Relaxed point defects in Bi6WO12 (R-3)

Each is one defect in a periodic cell, named by the atoms that it adds and removes. Nearby atoms may have rearranged, and its site needn't be the most stable one. Unless it was free, the lattice is the bulk crystal's, which may come from another functional.

One interstitial W atom (Bi24O48W5, charge +6), loosely relaxed in r2SCAN+rVV10:
77
Lattice="-5.1788 -8.9699 0 5.1788 -8.9699 0 0 -5.98 12.4191" pbc="T T T"
W -5.175 -8.969 0.005
Bi 0.782 -14.123 0.099
Bi -2.262 -11.552 0.102
Bi 1.505 -10.2 0.096
O -1.275 -13.447 0.606
O 1.933 -12.314 0.585
O -0.636 -10.12 0.587
O 3.639 -8.617 1.065
O -4.091 -7.806 1.055
O 0.468 -1.516 1.057
O 1.603 -6.363 1.935
O -0.444 -4.406 1.938
O -1.122 -7.151 1.965
O 1.289 -10.461 2.646
O 0.653 -13.812 2.664
O -1.931 -11.598 2.681
W 0.026 -5.968 2.731
Bi -0.766 -9.789 2.943
Bi -1.495 -13.717 2.957
Bi 2.269 -12.375 2.95
Bi 1.458 -16.153 3.178
Bi -4.371 -11.109 3.184
Bi 2.921 -8.603 3.185
O -0.641 -16.181 3.769
O 3.973 -10.411 3.783
O -3.339 -9.276 3.766
O 0.443 -7.399 4.195
O -1.457 -5.644 4.197
O 1.005 -4.878 4.181
O -1.167 -13.075 5.195
O 1.532 -12.447 5.179
O -0.364 -10.399 5.183
W -0.031 -5.986 5.52
O 1.228 -16.263 5.87
O -4.37 -10.862 5.872
O 3.114 -8.737 5.882
Bi -0.922 -15.819 6.135
Bi 3.785 -10.825 6.143
Bi -2.904 -9.237 6.123
W -0.004 -11.957 6.182
O 1.575 -6.294 6.426
Bi 2.312 -14.354 6.483
Bi -3.254 -12.783 6.455
Bi 0.915 -8.735 6.476
O -1.092 -7.172 6.464
O -0.485 -4.437 6.454
O 0.401 -13.525 7.342
O -1.539 -11.55 7.339
O 1.183 -10.836 7.304
O 1.556 -18.283 8.237
O -0.489 -16.413 8.25
O -1.096 -19.133 8.265
O -3.842 -13.392 8.62
O 3.178 -14.593 8.659
O 0.67 -7.887 8.651
Bi -2.912 -15.347 9.215
Bi 4.397 -12.791 9.215
Bi -1.492 -7.744 9.225
W 0.001 -17.942 9.31
Bi 1.6 -10.201 9.54
Bi 0.725 -14.203 9.565
Bi -2.301 -11.48 9.554
O -1.349 -13.511 9.888
O 2.012 -12.348 9.853
O -0.641 -10.058 9.853
O 0.478 -19.487 10.406
O -1.569 -17.585 10.415
O 1.108 -16.758 10.397
O -0.512 -22.402 11.272
O 4.11 -16.154 11.282
O -3.612 -15.256 11.266
O 1.3 -10.468 11.849
O 0.643 -13.791 11.877
O -1.922 -11.6 11.877
Bi -1.559 -13.767 12.218
Bi 2.354 -12.4 12.188
Bi -0.774 -9.714 12.187

One interstitial W atom (Bi24O48W5, charge +5, atomic moments summing to 0.9 μB), loosely relaxed in r2SCAN+rVV10:
77
Lattice="-5.1788 -8.9699 0 5.1788 -8.9699 0 0 -5.98 12.4191" pbc="T T T"
W 0.002 -17.938 0.006
Bi 0.776 -14.123 0.101
Bi -2.262 -11.55 0.105
Bi 1.503 -10.202 0.099
O -1.274 -13.442 0.604
O 1.925 -12.316 0.582
O -0.637 -10.124 0.586
O -4.083 -7.809 1.05
O 3.64 -8.599 1.066
O 0.452 -1.516 1.06
O -1.127 -7.176 1.974
O 1.604 -6.354 1.958
O -0.464 -4.403 1.95
O 1.288 -10.46 2.645
O 0.653 -13.818 2.667
O -1.935 -11.598 2.682
W 0.007 -5.974 2.776
Bi -1.504 -13.715 2.981
Bi 2.268 -12.382 2.973
Bi -0.762 -9.788 2.969
Bi 1.459 -16.148 3.186
Bi -4.37 -11.117 3.195
Bi 2.912 -8.602 3.194
O -0.648 -16.171 3.772
O 3.967 -10.421 3.788
O -3.332 -9.278 3.77
O 0.493 -7.506 4.188
O -1.566 -5.629 4.18
O 1.077 -4.792 4.172
O -1.159 -13.085 5.203
O 1.543 -12.432 5.184
O -0.374 -10.403 5.191
W -0.006 -5.983 5.375
O 1.236 -16.272 5.858
O -4.38 -10.858 5.868
O 3.119 -8.728 5.874
Bi -0.914 -15.807 6.135
Bi 3.773 -10.826 6.142
Bi -2.894 -9.243 6.122
W 0.001 -11.962 6.209
O -1.091 -7.172 6.396
O 1.595 -6.299 6.385
O -0.484 -4.429 6.396
Bi 2.386 -14.371 6.458
Bi -3.296 -12.819 6.451
Bi 0.897 -8.682 6.464
O 0.422 -13.526 7.339
O -1.535 -11.56 7.348
O 1.179 -10.831 7.308
O 1.549 -18.288 8.24
O -1.105 -19.12 8.271
O -0.481 -16.406 8.257
O -3.857 -13.409 8.639
O 3.202 -14.598 8.67
O 0.662 -7.868 8.668
Bi -2.916 -15.349 9.217
Bi 4.395 -12.796 9.217
Bi -1.489 -7.741 9.228
W 0 -17.94 9.312
Bi 0.731 -14.197 9.547
Bi -2.292 -11.486 9.545
Bi 1.593 -10.207 9.531
O -0.637 -10.069 9.848
O -1.336 -13.498 9.875
O 2.004 -12.346 9.851
O 0.475 -19.478 10.414
O -1.572 -17.58 10.421
O 1.105 -16.754 10.404
O -0.505 -22.392 11.275
O 4.099 -16.141 11.283
O -3.618 -15.271 11.269
O 0.641 -13.792 11.882
O -1.917 -11.604 11.884
O 1.293 -10.471 11.857
Bi -1.551 -13.768 12.237
Bi 2.34 -12.398 12.222
Bi -0.777 -9.724 12.213

O in place of one Bi atom (Bi23O49W4, charge +1, atomic moments summing to 1.8 μB), loosely relaxed in r2SCAN+rVV10:
76
Lattice="-5.1788 -8.9699 0 5.1788 -8.9699 0 0 -5.98 12.4191" pbc="T T T"
Bi 1.495 -10.181 0.101
Bi 0.786 -14.202 0.224
Bi -2.277 -11.547 0.159
O 1.9 -12.31 0.528
O -0.646 -10.102 0.491
O -1.284 -13.486 0.591
O 3.68 -8.655 1.01
O -4.003 -7.737 1.034
O -4.606 -10.456 1.064
O -1.104 -7.17 1.996
O 1.56 -6.312 1.997
O -0.529 -4.477 2.009
O 1.229 -10.467 2.542
O 0.667 -13.804 2.595
O -1.944 -11.607 2.557
Bi -1.526 -13.79 3.036
Bi 2.273 -12.33 2.956
Bi -0.812 -9.735 2.988
Bi 1.417 -16.217 3.139
W -0.025 -5.996 3.061
Bi -4.405 -11.155 3.241
Bi 2.851 -8.505 3.24
O -0.679 -16.097 3.447
O 3.907 -10.432 3.7
O -3.317 -9.318 3.695
O 0.453 -7.579 4.119
O 1.13 -4.839 4.129
O -1.514 -5.633 4.212
O -1.038 -12.916 5.09
O 1.575 -12.094 5.122
O -0.505 -10.19 5.178
O 2.725 -8.8 5.495
O -4.504 -10.947 5.681
Bi 3.58 -10.722 6.063
O 0.987 -16.504 6.157
Bi -3.691 -13.295 6.248
W 0.01 -11.882 6.18
Bi -2.827 -9.637 6.213
Bi 0.745 -8.236 6.222
Bi 2.939 -14.569 6.304
O -0.238 -16.412 6.733
O 4.534 -13.222 6.684
O -1.392 -7.571 6.665
O 1.723 -6.4 6.747
O -1.621 -11.397 7.239
O 1.085 -10.464 7.232
O 0.512 -13.129 7.407
O -1.041 -18.85 8.149
O -0.118 -16.247 8.127
O 1.642 -18.428 8.321
O 3.291 -14.619 8.758
O -3.894 -13.465 8.764
O 0.628 -7.874 8.778
Bi -2.925 -15.378 9.095
Bi 4.418 -12.814 9.199
Bi -1.534 -7.786 9.196
W 0.07 -18.077 9.429
Bi -2.285 -11.565 9.414
Bi 1.492 -10.111 9.399
Bi 0.807 -14.061 9.465
O -1.261 -13.449 9.803
O 1.968 -12.253 9.816
O -0.641 -10.15 9.842
O 1.164 -16.771 10.349
O 0.428 -19.561 10.424
O -1.434 -17.524 10.401
O -0.438 -22.374 11.298
O 4.131 -16.148 11.303
O -3.59 -15.289 11.253
O 0.651 -13.786 11.846
O -1.949 -11.616 11.899
O 1.268 -10.473 11.919
Bi -1.546 -13.764 12.273
Bi 2.297 -12.359 12.312
Bi -0.781 -9.81 12.296
W 0.002 -6.015 12.37

O in place of one Bi atom (Bi23O49W4, charge +3, atomic moments summing to 1.8 μB), loosely relaxed in r2SCAN+rVV10:
76
Lattice="-5.1788 -8.9699 0 5.1788 -8.9699 0 0 -5.98 12.4191" pbc="T T T"
Bi 1.526 -10.133 0.059
Bi 0.79 -14.166 0.231
Bi -2.276 -11.541 0.197
O -1.287 -13.475 0.63
O 1.872 -12.266 0.593
O -0.624 -10.099 0.586
O 3.602 -8.67 1.043
O -4.059 -7.743 1.012
O 0.551 -1.473 1.066
O -1.117 -7.369 2.034
O 1.573 -6.501 2.05
O -0.551 -4.659 1.967
O -2.042 -11.594 2.523
O 1.38 -10.273 2.573
O 0.663 -13.726 2.65
Bi 2.273 -12.265 2.946
Bi -1.52 -13.737 3.026
Bi -0.795 -9.627 2.971
Bi 1.394 -16.236 3.11
W -0.019 -6.035 3.068
Bi -4.366 -11.13 3.221
Bi 2.833 -8.513 3.235
O -0.731 -16.089 3.452
O -3.289 -9.309 3.658
O 3.95 -10.347 3.759
O 0.529 -7.738 4.117
O 1.073 -4.915 4.12
O -1.494 -5.842 4.228
O -1.007 -12.737 5.039
O 1.613 -11.97 5.12
O -0.423 -10.025 5.289
O 2.617 -8.827 5.473
O -4.448 -11.024 5.68
O 1.002 -16.531 6.133
Bi 3.626 -10.74 6.056
W 0.041 -11.807 6.187
Bi -2.82 -9.657 6.245
Bi 0.714 -8.304 6.229
Bi 2.962 -14.626 6.329
Bi -3.731 -13.308 6.259
O 4.493 -13.184 6.598
O -0.224 -16.421 6.705
O -1.312 -7.653 6.656
O 1.614 -6.47 6.706
O -1.587 -11.373 7.258
O 1.092 -10.307 7.253
O 0.602 -13.028 7.395
O -0.115 -16.242 8.092
O -0.999 -18.849 8.151
O 1.691 -18.419 8.333
O 3.318 -14.641 8.7
O -3.924 -13.472 8.694
O 0.635 -7.949 8.661
Bi -2.957 -15.386 9.062
Bi 4.388 -12.813 9.215
Bi -1.555 -7.808 9.212
W 0.081 -18.059 9.434
Bi -2.287 -11.582 9.413
Bi 1.509 -10.085 9.449
Bi 0.797 -14.044 9.45
O -1.28 -13.478 9.752
O 1.986 -12.247 9.838
O -0.633 -10.162 9.901
O 1.219 -16.745 10.311
O 0.435 -19.537 10.446
O -1.382 -17.453 10.396
O -3.709 -15.289 11.195
O -0.531 -22.38 11.312
O 4.064 -16.167 11.332
O 0.631 -13.786 11.815
O -1.969 -11.637 11.913
O 1.272 -10.469 11.986
Bi -1.552 -13.785 12.274
Bi 2.298 -12.379 12.325
Bi -0.786 -9.826 12.262
W -0.031 -6.021 12.367

O in place of one Bi atom (Bi23O49W4, charge -1), loosely relaxed in r2SCAN+rVV10:
76
Lattice="-5.1788 -8.9699 0 5.1788 -8.9699 0 0 -5.98 12.4191" pbc="T T T"
Bi 1.502 -10.186 0.109
Bi 0.78 -14.2 0.183
Bi -2.271 -11.558 0.153
O 1.904 -12.312 0.496
O -0.641 -10.117 0.473
O -1.278 -13.474 0.563
O 3.674 -8.605 0.986
O -3.992 -7.724 1.046
O 0.545 -1.464 1.062
O -1.143 -7.101 2
O 1.528 -6.277 1.989
O -0.516 -4.406 2.008
O 1.222 -10.49 2.529
O 0.653 -13.804 2.593
O -1.908 -11.62 2.577
Bi 2.286 -12.348 2.988
Bi -0.803 -9.772 3.024
Bi 1.421 -16.185 3.148
Bi -1.509 -13.795 3.077
W -0.043 -5.97 3.07
Bi 2.844 -8.511 3.233
Bi -4.425 -11.141 3.252
O -0.683 -16.106 3.418
O 3.875 -10.457 3.588
O -3.304 -9.296 3.664
O 0.423 -7.512 4.116
O 1.11 -4.8 4.147
O -1.546 -5.569 4.198
O -1.005 -13.014 5.113
O 1.617 -12.17 5.124
O -0.454 -10.314 5.135
O 2.764 -8.79 5.431
O -4.58 -10.813 5.631
O 1.045 -16.542 6.127
Bi 3.546 -10.682 6.078
W 0.016 -11.918 6.212
Bi -2.92 -9.492 6.177
Bi 0.748 -8.198 6.235
Bi 2.864 -14.503 6.305
Bi -3.692 -13.252 6.265
O -0.242 -16.659 6.708
O 4.541 -13.201 6.717
O -1.463 -7.477 6.713
O -3.4 -15.302 6.764
O -1.525 -11.495 7.291
O 1.156 -10.614 7.251
O 0.563 -13.266 7.372
O -1.114 -18.938 8.219
O -0.11 -16.383 8.15
O 1.617 -18.51 8.307
O 3.275 -14.586 8.805
O -3.886 -13.446 8.782
O 0.632 -7.823 8.853
Bi -2.905 -15.358 9.073
Bi -1.52 -7.749 9.146
Bi 4.42 -12.779 9.199
W 0.055 -18.058 9.403
Bi 0.802 -14.1 9.426
Bi -2.271 -11.55 9.408
Bi 1.506 -10.137 9.386
O -1.254 -13.458 9.829
O 1.946 -12.267 9.835
O -0.632 -10.143 9.824
O 0.464 -19.565 10.415
O -1.454 -17.576 10.432
O 1.144 -16.792 10.368
O -0.415 -22.32 11.311
O 4.136 -16.098 11.285
O -3.579 -15.245 11.262
O 0.65 -13.79 11.894
O -1.928 -11.606 11.904
O 1.267 -10.463 11.92
Bi -1.54 -13.754 12.282
Bi 2.286 -12.365 12.313
Bi -0.781 -9.786 12.299
W 0.009 -5.995 12.361

O in place of one Bi atom (Bi23O49W4, charge -3), loosely relaxed in r2SCAN+rVV10:
76
Lattice="-5.1788 -8.9699 0 5.1788 -8.9699 0 0 -5.98 12.4191" pbc="T T T"
Bi 0.778 -14.201 0.07
Bi 1.538 -10.228 0.103
Bi -2.27 -11.594 0.186
O 1.896 -12.35 0.537
O -0.633 -10.129 0.479
O -1.274 -13.52 0.636
O 3.629 -8.7 0.995
O 0.455 -1.63 1.029
O -4.02 -7.916 1.072
O -1.135 -7.126 1.993
O 1.527 -6.285 2.021
O -0.519 -4.438 2.022
O 1.255 -10.512 2.548
O -1.84 -11.64 2.609
O 0.659 -13.771 2.7
Bi 2.281 -12.377 3.02
Bi -0.789 -9.771 3.005
Bi -1.458 -13.805 3.091
W -0.066 -5.973 3.098
O -0.729 -16.081 3.217
Bi -4.407 -11.182 3.225
Bi 2.828 -8.531 3.239
Bi 1.392 -16.22 3.256
O -3.206 -9.387 3.5
O 3.933 -10.409 3.605
O 0.406 -7.521 4.131
O -1.597 -5.606 4.194
O 1.037 -4.815 4.212
O -0.968 -12.969 5.148
O -0.404 -10.288 5.144
O 1.67 -12.135 5.162
O 0.827 -16.912 5.415
O 2.783 -8.743 5.482
O -4.515 -10.852 5.576
O 0.844 -15.527 5.912
Bi 3.591 -10.673 6.084
Bi -2.896 -9.441 6.14
W 0.028 -11.872 6.232
Bi 2.797 -14.459 6.328
Bi -3.668 -13.189 6.297
Bi 0.745 -8.178 6.26
O -1.581 -7.478 6.684
O 4.635 -13.082 6.837
O 1.734 -6.293 6.811
O -1.465 -11.46 7.321
O 1.193 -10.546 7.265
O 0.639 -13.199 7.415
O 1.53 -18.392 8.218
O -1.143 -19.084 8.273
O -0.454 -16.403 8.439
O 0.618 -7.831 8.83
O 3.268 -14.593 8.879
O -3.842 -13.406 8.865
Bi -2.915 -15.366 9.091
Bi 4.449 -12.728 9.2
Bi -1.543 -7.747 9.206
W -0.02 -17.892 9.303
Bi 0.793 -14.107 9.418
Bi 1.537 -10.138 9.398
Bi -2.289 -11.527 9.466
O -1.253 -13.452 9.841
O 1.901 -12.271 9.879
O -0.606 -10.138 9.889
O 0.538 -19.642 10.408
O 1.226 -16.898 10.429
O -1.469 -17.743 10.541
O -0.413 -22.414 11.338
O 4.086 -16.198 11.312
O -3.61 -15.365 11.278
O 0.633 -13.792 11.916
O -1.947 -11.632 11.881
O 1.281 -10.467 11.984
Bi -1.54 -13.776 12.3
Bi 2.272 -12.379 12.348
Bi -0.768 -9.756 12.305
W 0.015 -6.022 12.402

O in place of one Bi atom (Bi23O49W4, charge -5), loosely relaxed in r2SCAN+rVV10:
76
Lattice="-5.1788 -8.9699 0 5.1788 -8.9699 0 0 -5.98 12.4191" pbc="T T T"
W -5.046 -9.011 0.006
Bi 0.829 -14.199 0.089
Bi 1.593 -10.216 0.135
Bi -2.242 -11.572 0.17
O 1.978 -12.348 0.528
O -0.587 -10.134 0.46
O -1.228 -13.532 0.583
O 3.741 -8.631 1.007
O -3.88 -7.915 1.033
O 0.541 -1.643 1.096
O -1.038 -7.155 1.925
O 1.607 -6.332 1.924
O -0.428 -4.442 1.967
O 1.258 -10.544 2.55
O -1.808 -11.656 2.603
O 0.685 -13.755 2.674
Bi 2.335 -12.383 3.026
Bi -0.746 -9.791 3.049
Bi -1.442 -13.81 3.097
W 0.032 -5.993 3.06
Bi 2.921 -8.512 3.237
Bi 1.535 -16.165 3.291
O -0.599 -16.111 3.345
Bi -4.397 -11.162 3.26
O 3.907 -10.472 3.458
O -3.204 -9.359 3.489
O 0.448 -7.566 4.054
O -1.518 -5.573 4.084
O 1.201 -4.887 4.075
O -0.995 -13.017 5.133
O 1.626 -12.189 5.124
O -0.426 -10.327 5.156
O 2.938 -8.67 5.407
O 1.55 -16.427 5.483
O 0.511 -19.632 5.551
Bi 3.586 -10.677 6.123
Bi -2.879 -9.389 6.087
W 0.048 -11.929 6.223
Bi 0.93 -7.981 6.308
O 0.033 -6.005 6.299
Bi 3.096 -14.706 6.37
Bi -3.773 -13.4 6.375
O -2.75 -15.293 6.9
O 4.379 -12.724 6.973
O -1.486 -7.853 7.011
O -1.484 -11.559 7.315
O 1.157 -10.634 7.272
O 0.625 -13.306 7.358
O 1.533 -18.423 8.237
O -1.167 -19.005 8.275
O -0.321 -16.354 8.453
O -3.857 -13.501 8.761
O 0.745 -7.822 8.829
O 3.379 -14.65 8.852
Bi -2.704 -15.392 9.1
Bi 4.444 -12.718 9.206
W 0.041 -17.892 9.325
Bi -1.432 -7.837 9.258
Bi 0.857 -14.146 9.372
Bi -2.243 -11.553 9.396
Bi 1.595 -10.155 9.368
O -1.19 -13.451 9.766
O 1.979 -12.303 9.78
O -0.568 -10.186 9.816
O 0.542 -19.563 10.443
O -1.47 -17.682 10.506
O 1.243 -16.876 10.476
O -0.251 -22.434 11.345
O -3.503 -15.474 11.362
O -1.003 -7.224 11.388
O 0.703 -13.809 11.857
O -1.877 -11.643 11.87
O 1.332 -10.507 11.908
Bi -1.487 -13.79 12.302
Bi 2.358 -12.404 12.309
Bi -0.713 -9.781 12.307

O in place of one Bi atom (Bi23O49W4, charge +2, atomic moments summing to 0.9 μB), loosely relaxed in r2SCAN+rVV10:
76
Lattice="-5.1788 -8.9699 0 5.1788 -8.9699 0 0 -5.98 12.4191" pbc="T T T"
Bi 1.504 -10.177 0.098
Bi 0.79 -14.187 0.234
Bi -2.287 -11.535 0.187
O 1.895 -12.305 0.539
O -0.647 -10.079 0.534
O -1.286 -13.487 0.626
O -4.593 -10.483 1.048
O 3.676 -8.699 1.013
O -4.01 -7.775 1.015
O -1.078 -7.262 2
O 1.561 -6.344 2.015
O -0.57 -4.555 1.994
O -1.991 -11.587 2.541
O 1.247 -10.437 2.55
O 0.673 -13.768 2.625
Bi -1.516 -13.76 3.021
Bi 2.264 -12.306 2.97
Bi -0.799 -9.689 2.97
Bi 1.405 -16.231 3.126
W -0.032 -6.007 3.058
Bi -4.4 -11.144 3.233
Bi 2.837 -8.484 3.238
O -0.687 -16.075 3.431
O -3.332 -9.32 3.702
O 3.934 -10.37 3.78
O 1.093 -4.856 4.12
O 0.441 -7.627 4.153
O -1.532 -5.685 4.203
O -0.991 -12.756 5.04
O 1.63 -12.008 5.156
O -0.415 -10.037 5.256
O 2.602 -8.81 5.528
O -4.462 -11.027 5.694
O 1.008 -16.53 6.144
Bi 3.582 -10.727 6.061
Bi -3.724 -13.307 6.24
W 0.034 -11.818 6.203
Bi -2.842 -9.657 6.226
Bi 0.698 -8.281 6.222
Bi 2.965 -14.605 6.301
O 4.508 -13.2 6.642
O -1.323 -7.637 6.636
O -0.221 -16.451 6.726
O 1.606 -6.455 6.7
O -1.59 -11.375 7.247
O 1.066 -10.321 7.25
O 0.574 -13.049 7.408
O -0.104 -16.249 8.107
O -1.029 -18.848 8.179
O 1.657 -18.426 8.326
O 3.311 -14.641 8.725
O -3.907 -13.481 8.724
O 0.626 -7.937 8.65
Bi -2.942 -15.393 9.076
Bi 4.409 -12.825 9.202
Bi -1.552 -7.809 9.212
W 0.076 -18.071 9.444
Bi -2.284 -11.583 9.425
Bi 1.5 -10.088 9.444
Bi 0.813 -14.054 9.469
O -1.271 -13.481 9.762
O 1.981 -12.242 9.818
O -0.639 -10.158 9.874
O 1.207 -16.755 10.335
O 0.435 -19.551 10.449
O -1.395 -17.47 10.41
O -3.617 -15.325 11.207
O -0.462 -22.406 11.29
O 4.124 -16.189 11.301
O 0.646 -13.781 11.818
O -1.965 -11.631 11.884
O 1.268 -10.473 11.948
Bi -1.55 -13.784 12.269
Bi 2.295 -12.359 12.321
Bi -0.796 -9.816 12.285
W -0.002 -6.029 12.367

O in place of one Bi atom (Bi23O49W4, charge +4, atomic moments summing to 0.9 μB), loosely relaxed in r2SCAN+rVV10:
76
Lattice="-5.1788 -8.9699 0 5.1788 -8.9699 0 0 -5.98 12.4191" pbc="T T T"
Bi 0.794 -14.219 0.244
Bi -2.298 -11.564 0.203
Bi 1.504 -10.198 0.162
O 1.93 -12.319 0.581
O -0.651 -10.097 0.552
O -1.285 -13.528 0.729
O -4.481 -10.505 1.027
O -4.026 -7.752 1.023
O 3.701 -8.833 1.086
O -1.093 -7.311 2.039
O -0.661 -4.582 1.991
O 1.553 -6.315 2.067
O -2.077 -11.588 2.498
O 1.292 -10.42 2.521
O 0.746 -13.842 2.575
Bi 2.304 -12.321 2.986
Bi -0.766 -9.668 2.989
Bi 1.431 -16.216 3.134
Bi -1.43 -13.757 3.055
W -0.058 -5.985 3.093
Bi -4.342 -11.143 3.153
Bi 2.862 -8.466 3.257
O -0.674 -16.058 3.425
O -3.302 -9.334 3.748
O 3.93 -10.384 3.859
O 1.005 -4.819 4.146
O 0.443 -7.631 4.155
O -1.556 -5.688 4.238
O -0.453 -12.556 4.819
O -0.325 -9.976 5.299
O 2.042 -11.899 5.408
O 2.626 -8.867 5.621
O -4.565 -10.909 5.748
Bi 3.683 -10.698 6.039
O 1.046 -16.51 6.119
Bi -2.832 -9.559 6.156
Bi 0.672 -8.242 6.226
Bi 2.861 -14.489 6.324
Bi -3.831 -13.25 6.284
W 0.094 -11.744 6.341
O -0.222 -16.532 6.637
O 4.364 -12.931 6.62
O -1.375 -7.622 6.635
O 1.588 -6.401 6.655
O -1.561 -11.51 7.174
O 1.039 -10.323 7.317
O 0.65 -13.117 7.392
O -0.213 -16.34 8.01
O -1.199 -19.137 8.092
O 1.533 -18.45 8.21
O 0.613 -7.919 8.601
O 3.328 -14.63 8.663
O -3.965 -13.471 8.667
Bi -2.942 -15.365 9.062
Bi 4.356 -12.777 9.238
Bi -1.524 -7.801 9.164
W 0.055 -18.11 9.395
Bi 0.795 -14.061 9.5
Bi -2.287 -11.591 9.465
Bi 1.517 -10.104 9.481
O -1.282 -13.485 9.733
O 1.958 -12.268 9.842
O -0.674 -10.134 9.861
O -1.529 -17.556 10.175
O 1.07 -16.894 10.341
O 0.368 -19.591 10.397
O -3.62 -15.293 11.199
O 4.148 -16.172 11.272
O -0.489 -22.406 11.351
O 0.624 -13.781 11.84
O -1.985 -11.645 11.834
O 1.262 -10.476 11.982
Bi -1.556 -13.806 12.311
Bi -0.82 -9.816 12.265
W 0.001 -6.021 12.348
Bi 2.259 -12.362 12.379

O in place of one Bi atom (Bi23O49W4, charge -2, atomic moments summing to 0.9 μB), loosely relaxed in r2SCAN+rVV10:
76
Lattice="-5.1788 -8.9699 0 5.1788 -8.9699 0 0 -5.98 12.4191" pbc="T T T"
Bi 0.776 -14.19 0.057
Bi 1.526 -10.227 0.114
Bi -2.267 -11.599 0.186
O -0.632 -10.143 0.479
O -1.276 -13.516 0.637
O 1.906 -12.344 0.556
O 3.648 -8.673 0.997
O -4.006 -7.858 1.035
O 0.475 -1.578 1.038
O -1.135 -7.12 1.992
O 1.528 -6.288 2.012
O -0.525 -4.433 2.022
O -1.875 -11.627 2.612
O 1.246 -10.502 2.561
O 0.664 -13.782 2.719
Bi 2.277 -12.374 3.007
Bi -0.796 -9.777 3.006
Bi 1.409 -16.202 3.144
Bi -1.467 -13.809 3.086
W -0.052 -5.981 3.085
Bi -4.407 -11.16 3.246
Bi 2.847 -8.535 3.247
O -0.71 -16.086 3.262
O 3.929 -10.422 3.623
O -3.25 -9.34 3.564
O 0.431 -7.519 4.123
O -1.576 -5.607 4.212
O 1.067 -4.81 4.179
O -0.45 -10.307 5.132
O -1.011 -13.004 5.175
O 1.628 -12.148 5.167
O 0.834 -16.808 5.503
O 2.827 -8.748 5.494
O -4.513 -10.864 5.626
O 0.747 -15.593 6.098
Bi 3.585 -10.686 6.089
W 0.018 -11.893 6.22
Bi -2.851 -9.52 6.185
Bi -3.643 -13.232 6.27
Bi 0.772 -8.202 6.256
Bi 2.918 -14.454 6.361
O 4.592 -13.139 6.737
O -1.545 -7.485 6.68
O -3.408 -15.291 6.788
O -1.532 -11.405 7.281
O 1.173 -10.564 7.262
O 0.565 -13.188 7.44
O 1.557 -18.385 8.237
O -1.122 -19.079 8.25
O -0.451 -16.402 8.438
O 3.292 -14.586 8.799
O -3.861 -13.416 8.809
O 0.622 -7.834 8.821
Bi -2.905 -15.365 9.081
Bi 4.458 -12.713 9.246
Bi -1.537 -7.754 9.195
W -0.022 -17.889 9.309
Bi 0.796 -14.109 9.436
Bi -2.297 -11.528 9.448
Bi 1.523 -10.142 9.399
O -1.253 -13.457 9.845
O 1.924 -12.279 9.872
O -0.619 -10.134 9.875
O 0.528 -19.667 10.393
O 1.217 -16.905 10.441
O -1.471 -17.752 10.531
O -0.439 -22.378 11.329
O 4.091 -16.16 11.299
O -3.617 -15.321 11.264
O 0.639 -13.795 11.899
O -1.944 -11.63 11.881
O 1.273 -10.472 11.965
Bi -1.538 -13.777 12.281
Bi 2.279 -12.378 12.337
Bi -0.777 -9.779 12.307
W 0.006 -6.029 12.392

O in place of one Bi atom (Bi23O49W4, charge -4, atomic moments summing to 0.9 μB), loosely relaxed in r2SCAN+rVV10:
76
Lattice="-5.1788 -8.9699 0 5.1788 -8.9699 0 0 -5.98 12.4191" pbc="T T T"
Bi 0.839 -14.195 0.087
Bi 1.593 -10.22 0.137
Bi -2.232 -11.581 0.178
O 1.976 -12.348 0.516
O -0.589 -10.129 0.466
O -1.221 -13.531 0.613
O 3.724 -8.673 1.036
O -3.902 -7.922 1.018
O 0.544 -1.655 1.08
O -1.044 -7.146 1.92
O 1.604 -6.348 1.952
O -0.426 -4.436 1.979
O 1.277 -10.527 2.536
O -1.799 -11.657 2.616
O 0.706 -13.76 2.685
Bi 2.36 -12.375 3.033
Bi -0.735 -9.791 3.046
Bi -1.416 -13.815 3.077
W 0.024 -5.997 3.064
Bi -4.399 -11.171 3.237
Bi 2.941 -8.537 3.228
Bi 1.532 -16.178 3.275
O -0.6 -16.12 3.351
O 3.911 -10.484 3.467
O -3.21 -9.37 3.491
O 0.418 -7.553 4.077
O -1.532 -5.576 4.094
O 1.189 -4.891 4.099
O -0.847 -12.998 5.103
O 1.769 -12.098 5.161
O -0.373 -10.301 5.164
O 1.519 -16.445 5.48
O 2.934 -8.771 5.466
O 0.471 -19.635 5.579
Bi -2.913 -9.398 6.072
W 0.088 -11.895 6.23
Bi 3.57 -10.696 6.179
Bi 3.025 -14.705 6.341
Bi -3.761 -13.425 6.348
Bi 0.847 -7.973 6.327
O -0.019 -5.956 6.394
O -2.746 -15.284 6.836
O 4.239 -12.673 6.908
O -1.488 -7.882 6.972
O -1.391 -11.519 7.324
O 1.282 -10.596 7.26
O 0.69 -13.263 7.365
O 1.526 -18.427 8.226
O -1.182 -19.048 8.294
O -0.336 -16.377 8.435
O -3.878 -13.503 8.731
O 3.35 -14.652 8.833
O 0.73 -7.814 8.794
Bi -2.717 -15.378 9.068
Bi 4.431 -12.734 9.222
W 0.047 -17.893 9.326
Bi -1.444 -7.834 9.25
Bi 0.865 -14.131 9.38
Bi -2.236 -11.543 9.415
Bi 1.619 -10.141 9.389
O -1.204 -13.461 9.749
O 1.999 -12.297 9.808
O -0.563 -10.177 9.816
O 0.547 -19.59 10.436
O -1.466 -17.698 10.509
O 1.233 -16.887 10.463
O -0.323 -22.444 11.349
O -3.539 -15.45 11.324
O 4.159 -16.208 11.383
O 0.691 -13.798 11.849
O -1.884 -11.646 11.842
O 1.338 -10.504 11.929
Bi -1.491 -13.794 12.297
Bi 2.346 -12.407 12.325
Bi -0.71 -9.778 12.309
W -5.059 -15 12.411
